Relaxed crystal structures

Tm3Al2 (P42/mnm), relaxed in r2SCAN:
{"group": "P4_2/mnm", "cell": {"a": 8.081, "c": 7.49}, "sites": [["Tm", "4d", 0, 0.5, 0.25], ["Tm", "4f", 0.1518, 0.1518, 0], ["Tm", "4g", 0.2985, 0.7015, 0], ["Al", "8j", 0.381, 0.381, 0.1985]]}

TmCoAl (Cmcm), relaxed in r2SCAN:
{"group": "Cmcm", "cell": {"a": 5.251, "b": 9.064, "c": 8.584}, "sites": [["Tm", "8f", 0, 0.336, 0.0651], ["Al", "4a", 0, 0, 0], ["Al", "4c", 0, 0.8288, 0.25], ["Co", "8g", 0.2727, 0.0793, 0.25]]}

Tm2Ir3Al (R-3m), relaxed in r2SCAN:
{"group": "R-3m", "cell": {"a": 5.527, "c": 11.785}, "sites": [["Tm", "6c", 0, 0, 0.372], ["Ir", "9d", 0.5, 0, 0.5], ["Al", "3a", 0, 0, 0]]}

Tm2Ru3Al (P63/mmc), relaxed in r2SCAN:
{"group": "P6_3/mmc", "cell": {"a": 5.383, "c": 8.363}, "sites": [["Tm", "4f", "1/3", "2/3", 0.0659], ["Ru", "6h", 0.8289, 0.6578, 0.25], ["Al", "2a", 0, 0, 0]]}

Tm5Al3 (I4/mcm), relaxed in r2SCAN:
{"group": "I4/mcm", "cell": {"a": 11.788, "c": 5.688}, "sites": [["Tm", "4b", 0, 0.5, 0.25], ["Tm", "16k", 0.0834, 0.2181, 0], ["Al", "4a", 0, 0, 0.25], ["Al", "8h", 0.1609, 0.6609, 0]]}

Tm5NiAl2 (I4/mcm), relaxed in r2SCAN:
{"group": "I4/mcm", "cell": {"a": 11.572, "c": 5.658}, "sites": [["Tm", "4b", 0, 0.5, 0.25], ["Tm", "16k", 0.0782, 0.2046, 0], ["Ni", "4a", 0, 0, 0.25], ["Al", "8h", 0.1611, 0.6611, 0]]}

Tm5Al2Si (Fmmm), relaxed in r2SCAN:
{"group": "Fmmm", "cell": {"a": 16.346, "b": 16.304, "c": 5.755}, "sites": [["Tm", "8i", 0, 0, 0.2424], ["Tm", "16o", 0.1005, 0.1806, 0], ["Tm", "16o", 0.3143, 0.0975, 0], ["Al", "8f", 0.25, 0.25, 0.25], ["Si", "8g", 0.1601, 0, 0], ["Al", "8h", 0, 0.3409, 0]]}

Tm5Al2Sb (Fmmm), relaxed in r2SCAN:
{"group": "Fmmm", "cell": {"a": 16.619, "b": 16.46, "c": 5.926}, "sites": [["Tm", "8i", 0, 0, 0.2499], ["Tm", "16o", 0.1002, 0.1869, 0], ["Tm", "16o", 0.3202, 0.104, 0], ["Al", "8f", 0.25, 0.25, 0.25], ["Sb", "8g", 0.1638, 0, 0], ["Al", "8h", 0, 0.3423, 0]]}

Tm5Al2Ge (Fmmm), relaxed in r2SCAN:
{"group": "Fmmm", "cell": {"a": 16.345, "b": 16.318, "c": 5.802}, "sites": [["Tm", "8i", 0, 0, 0.2436], ["Tm", "16o", 0.1005, 0.1815, 0], ["Tm", "16o", 0.3145, 0.0985, 0], ["Al", "8f", 0.25, 0.25, 0.25], ["Ge", "8g", 0.1602, 0, 0], ["Al", "8h", 0, 0.3414, 0]]}

Tm5Al2Si (Cmcm), relaxed in r2SCAN:
{"group": "Cmcm", "cell": {"a": 14.788, "b": 8.559, "c": 6.291}, "sites": [["Tm", "8e", 0.341, 0, 0], ["Tm", "4c", 0, 0.247, 0.25], ["Tm", "8g", 0.1182, 0.8774, 0.25], ["Si", "4c", 0, 0.6089, 0.25], ["Al", "8g", 0.2976, 0.7004, 0.25]]}

Tm5Al2Si (I4/mcm), relaxed in r2SCAN:
{"group": "I4/mcm", "cell": {"a": 11.578, "c": 5.712}, "sites": [["Tm", "4b", 0, 0.5, 0.25], ["Tm", "16k", 0.0812, 0.2126, 0], ["Si", "4a", 0, 0, 0.25], ["Al", "8h", 0.1618, 0.6618, 0]]}
